Relaxed structures: P63/mmc Li3As(0001) on I-42d CaGeN2(110)

5 cells of Li3As(0001) on 3 of CaGeN2(110), with [1-100] along [1-10]; the film is strained by +2.1% and −2.4% in the plane and +0.2% along its normal. The learned potential PET-MAD placed the film on the substrate, for up to three pairs of terminations. DFT then relaxed up to 6 Å on each side of the interface, with the rest of the substrate held and the rest of the film rigid, and the same atoms of each slab alone.

The interface (30 As, 30 Ca, 30 Ge, 90 Li and 60 N atoms), relaxed in r2SCAN+rVV10:
240
Lattice="-5.6585 5.2024 0 -4.3451 -10.4047 0 0 0 56" pbc="T T F"
N -5.556 -5.267 7.487
N -5.994 -0.065 7.487
N -0.773 -0.065 7.487
Ca -4.687 -7.963 7.613
Ca -5.125 -2.761 7.613
Ca -5.562 2.442 7.613
Ge -7.168 -5.051 8.122
Ge -7.606 0.151 8.122
Ge -2.385 0.151 8.122
N -8.142 -3.507 8.217
N -2.921 -3.507 8.217
N -3.359 1.696 8.217
N -7.731 -6.071 9.518
N -8.168 -0.868 9.518
N -2.948 -0.868 9.518
Ca -9.875 -5.144 9.714
Ca -4.654 -5.144 9.714
Ca -5.092 0.058 9.714
Ge -7.623 -2.608 9.775
Ge -2.403 -2.608 9.775
Ge -2.841 2.594 9.775
N -5.388 -8.238 10.011
N -5.826 -3.035 10.011
N -6.264 2.167 10.011
N -8.441 -3.062 11.376
N -3.22 -3.062 11.376
N -3.658 2.141 11.376
Ge -4.565 -7.796 11.646
Ge -5.003 -2.594 11.646
Ge -5.441 2.609 11.646
Ca -7.34 -5.18 11.699
Ca -7.777 0.023 11.699
Ca -2.557 0.023 11.699
N -5.146 -6.057 11.958
N -5.584 -0.855 11.958
N -0.363 -0.855 11.958
N -4.938 -8.66 13.269
N -5.376 -3.457 13.269
N -5.814 1.745 13.269
Ge -4.783 -5.202 13.573
Ca -7.612 -2.601 13.573
Ca -2.392 -2.601 13.573
Ge -5.221 0 13.573
Ge 0 0 13.573
Ca -2.829 2.601 13.573
N -8.215 -5.647 13.877
N -2.994 -5.647 13.877
N -3.432 -0.444 13.877
N -5.605 -5.647 15.19
N -6.043 -0.444 15.19
N -0.822 -0.444 15.19
Ca -4.564 -7.804 15.495
Ge -7.393 -5.202 15.495
Ge -2.173 -5.202 15.495
Ca -5.002 -2.601 15.495
Ge -2.61 0 15.495
Ca -5.44 2.601 15.495
N -7.986 -3.457 15.799
N -2.765 -3.457 15.799
N -3.203 1.745 15.799
N -7.767 -6.059 17.112
N -2.546 -6.059 17.112
N -2.984 -0.856 17.112
Ca -4.783 -5.202 17.416
Ge -7.612 -2.601 17.416
Ge -2.392 -2.601 17.416
Ca -5.221 0 17.416
Ca 0 0 17.416
Ge -2.829 2.601 17.416
N -5.386 -8.248 17.721
N -5.824 -3.046 17.721
N -6.261 2.157 17.721
N -8.434 -3.046 19.034
N -3.213 -3.046 19.034
N -3.651 2.157 19.034
Ge -4.564 -7.804 19.338
Ca -7.393 -5.202 19.338
Ca -2.173 -5.202 19.338
Ge -5.002 -2.601 19.338
Ca -2.61 0 19.338
Ge -5.44 2.601 19.338
N -5.157 -6.059 19.642
N -5.595 -0.856 19.642
N -0.374 -0.856 19.642
N -4.938 -8.681 20.94
N -5.395 -3.449 20.939
N -5.769 1.768 20.983
Ca -7.13 -7.83 21.221
Ge -4.797 -5.176 21.238
Ca -7.589 -2.587 21.233
Ca -2.268 -2.53 21.241
Ge -5.236 0.016 21.26
Ge -0.012 -0.01 21.278
N -3.029 -5.68 21.519
N -8.245 -5.742 21.569
N -3.444 -0.417 21.592
N -5.614 -5.618 22.837
N -6.111 -0.5 22.832
N -0.83 -0.468 22.911
Ge -2.214 -5.215 23.106
Ca -4.827 -2.43 23.113
Ca -4.574 -7.715 23.159
Ge -7.388 -5.264 23.152
Ge -2.598 0.041 23.198
Ca -5.132 2.775 23.221
N -8.099 -3.56 23.396
N -2.832 -3.506 23.395
N -2.967 1.811 23.516
N -2.597 -6.117 24.726
Ge -7.381 -2.528 24.677
Ge -2.123 -2.484 24.733
N -7.756 -6.057 24.815
N -3.105 -0.917 24.755
Ge -6.919 -7.72 25.133
Ca -4.898 -5.148 25.094
N -6.169 2.213 25.15
Ca -9.851 -4.926 25.293
N -5.756 -2.814 25.273
Ca -5.632 -0.117 25.278
N -5.134 -7.775 25.416
Li -3.46 -6.956 26.466
Li -2.732 -0.062 26.501
Li -4.447 -2.414 26.748
Li -7.414 -5.696 26.819
Li -5.898 2.224 26.965
Li -6.637 -3.143 27.344
Li -5.395 -7.628 27.435
As -3.476 2.205 27.663
Li -2.519 -4.358 27.754
As -4.874 -5.051 28.02
As -8.986 -3.994 28.028
As -6.245 -0.757 28.143
As -2.101 -1.829 28.198
Li -5.235 4.051 28.5
Li -3.983 -0.105 28.689
Li -2.893 -6.781 29.149
Li -1.419 0.636 29.068
Li -7.04 -5.274 29.322
Li -4.457 -2.706 29.302
Li -6.154 1.503 29.389
Li -3.338 2.382 30.546
Li -4.713 -5.077 30.611
Li -9.111 -3.889 30.619
Li -2.054 -1.783 30.688
Li -6.253 -0.878 30.654
Li -5.309 -7.412 31.893
As -2.915 -6.736 31.894
As -7.179 -5.696 31.894
Li -2.439 -4.291 31.893
Li -6.703 -3.251 31.893
As -4.309 -2.574 31.894
Li -3.834 -0.129 31.893
As -1.439 0.547 31.894
As -5.704 1.588 31.894
Li -5.228 4.033 31.893
Li -4.832 -4.972 33.181
Li -9.096 -3.932 33.181
Li -1.962 -1.851 33.181
Li -6.226 -0.81 33.181
Li -3.357 2.311 33.181
Li -2.947 -6.706 34.488
Li -7.211 -5.665 34.488
Li -4.341 -2.544 34.488
Li -1.472 0.578 34.488
Li -5.736 1.618 34.488
Li -5.339 -7.386 35.776
As -4.863 -4.94 35.776
Li -2.469 -4.264 35.776
As -9.127 -3.9 35.776
Li -6.733 -3.224 35.776
As -1.993 -1.819 35.776
As -6.257 -0.778 35.776
Li -3.863 -0.102 35.776
As -3.388 2.343 35.776
Li -5.258 4.06 35.776
Li -2.946 -6.705 37.064
Li -7.21 -5.665 37.064
Li -4.34 -2.543 37.064
Li -1.47 0.578 37.064
Li -5.735 1.619 37.064
Li -4.831 -4.972 38.372
Li -9.096 -3.931 38.372
Li -1.962 -1.85 38.372
Li -6.226 -0.81 38.372
Li -3.356 2.312 38.372
Li -5.309 -7.412 39.658
As -2.915 -6.736 39.659
As -7.179 -5.696 39.659
Li -2.439 -4.291 39.658
Li -6.703 -3.251 39.658
As -4.309 -2.574 39.659
Li -3.834 -0.129 39.658
As -1.439 0.547 39.659
As -5.704 1.588 39.659
Li -5.228 4.033 39.658
Li -4.832 -4.972 40.947
Li -9.096 -3.932 40.947
Li -1.962 -1.851 40.947
Li -6.226 -0.81 40.947
Li -3.357 2.311 40.947
Li -2.947 -6.706 42.253
Li -7.211 -5.665 42.253
Li -4.341 -2.544 42.253
Li -1.472 0.578 42.253
Li -5.736 1.618 42.253
Li -5.339 -7.386 43.542
As -4.863 -4.94 43.541
Li -2.469 -4.264 43.542
As -9.127 -3.9 43.541
Li -6.733 -3.224 43.542
As -1.993 -1.819 43.541
As -6.257 -0.778 43.541
Li -3.863 -0.102 43.542
As -3.388 2.343 43.541
Li -5.258 4.06 43.542
Li -2.94 -6.714 44.821
Li -7.204 -5.673 44.821
Li -4.334 -2.552 44.821
Li -1.464 0.57 44.821
Li -5.729 1.61 44.821
Li -4.827 -4.981 46.083
Li -9.091 -3.941 46.083
Li -1.957 -1.86 46.083
Li -6.221 -0.819 46.083
Li -3.351 2.302 46.083
Li -5.287 -7.436 47.311
Li -2.417 -4.314 47.311
Li -6.682 -3.274 47.311
Li -3.812 -0.152 47.311
Li -5.206 4.01 47.311
As -2.895 -6.758 47.429
As -7.159 -5.718 47.429
As -4.29 -2.596 47.429
As -1.42 0.525 47.429
As -5.684 1.566 47.429
Li -4.82 -4.986 48.575
Li -9.085 -3.946 48.575
Li -1.951 -1.865 48.575
Li -6.215 -0.824 48.575
Li -3.345 2.297 48.575

The strained slab of P63/mmc Li3As(0001) alone (30 As and 90 Li atoms), relaxed in r2SCAN+rVV10:
120
Lattice="-5.6585 5.2024 0 -4.3451 -10.4047 0 0 0 35.84" pbc="T T F"
Li -2.951 -6.707 7.063
Li -7.215 -5.666 7.063
Li -4.345 -2.545 7.063
Li -1.475 0.577 7.063
Li -5.739 1.617 7.063
As -4.873 -4.936 8.209
As -9.137 -3.896 8.209
As -2.003 -1.815 8.209
As -6.267 -0.774 8.209
As -3.398 2.347 8.209
Li -5.351 -7.378 8.326
Li -2.482 -4.257 8.326
Li -6.746 -3.216 8.326
Li -3.876 -0.095 8.326
Li -5.271 4.067 8.326
Li -2.944 -6.711 9.555
Li -7.208 -5.67 9.555
Li -4.338 -2.549 9.555
Li -1.469 0.573 9.555
Li -5.733 1.613 9.555
Li -4.831 -4.974 10.816
Li -9.095 -3.934 10.816
Li -1.961 -1.853 10.816
Li -6.226 -0.812 10.816
Li -3.356 2.309 10.816
Li -5.3 -7.421 12.096
As -2.906 -6.745 12.096
As -7.17 -5.705 12.096
Li -2.43 -4.3 12.096
Li -6.695 -3.26 12.096
As -4.3 -2.583 12.096
Li -3.825 -0.138 12.096
As -1.43 0.538 12.096
As -5.695 1.578 12.096
Li -5.219 4.024 12.096
Li -4.823 -4.981 13.384
Li -9.087 -3.941 13.384
Li -1.953 -1.86 13.384
Li -6.217 -0.819 13.384
Li -3.348 2.302 13.384
Li -2.938 -6.715 14.69
Li -7.202 -5.674 14.69
Li -4.332 -2.553 14.69
Li -1.463 0.569 14.69
Li -5.727 1.609 14.69
Li -5.33 -7.395 15.979
As -4.854 -4.949 15.979
Li -2.46 -4.273 15.979
As -9.118 -3.909 15.979
Li -6.724 -3.233 15.979
As -1.984 -1.828 15.979
As -6.248 -0.787 15.979
Li -3.855 -0.111 15.979
As -3.379 2.334 15.979
Li -5.249 4.051 15.979
Li -2.937 -6.714 17.266
Li -7.201 -5.674 17.266
Li -4.332 -2.552 17.266
Li -1.462 0.569 17.266
Li -5.726 1.61 17.266
Li -4.823 -4.981 18.574
Li -9.087 -3.94 18.574
Li -1.953 -1.859 18.574
Li -6.217 -0.819 18.574
Li -3.347 2.303 18.574
Li -5.3 -7.421 19.861
As -2.906 -6.745 19.861
As -7.17 -5.705 19.861
Li -2.43 -4.3 19.861
Li -6.695 -3.26 19.861
As -4.3 -2.583 19.861
Li -3.825 -0.138 19.861
As -1.43 0.538 19.861
As -5.695 1.578 19.861
Li -5.219 4.024 19.861
Li -4.823 -4.981 21.149
Li -9.087 -3.941 21.149
Li -1.953 -1.86 21.149
Li -6.217 -0.819 21.149
Li -3.348 2.302 21.149
Li -2.938 -6.715 22.456
Li -7.202 -5.674 22.456
Li -4.332 -2.553 22.456
Li -1.463 0.569 22.456
Li -5.727 1.609 22.456
Li -5.33 -7.395 23.744
As -4.854 -4.949 23.744
Li -2.46 -4.273 23.744
As -9.118 -3.909 23.744
Li -6.724 -3.233 23.744
As -1.984 -1.828 23.744
As -6.248 -0.787 23.744
Li -3.855 -0.111 23.744
As -3.379 2.334 23.744
Li -5.249 4.051 23.744
Li -2.931 -6.723 25.024
Li -7.195 -5.682 25.024
Li -4.325 -2.561 25.024
Li -1.456 0.561 25.024
Li -5.72 1.601 25.024
Li -4.818 -4.99 26.285
Li -9.082 -3.95 26.285
Li -1.948 -1.869 26.285
Li -6.212 -0.828 26.285
Li -3.342 2.293 26.285
Li -5.279 -7.445 27.513
Li -2.409 -4.323 27.513
Li -6.673 -3.283 27.513
Li -3.803 -0.161 27.513
Li -5.198 4.001 27.513
As -2.886 -6.767 27.632
As -7.151 -5.727 27.632
As -4.281 -2.605 27.632
As -1.411 0.516 27.632
As -5.675 1.557 27.632
Li -4.812 -4.995 28.777
Li -9.076 -3.955 28.777
Li -1.942 -1.874 28.777
Li -6.206 -0.833 28.777
Li -3.336 2.288 28.777
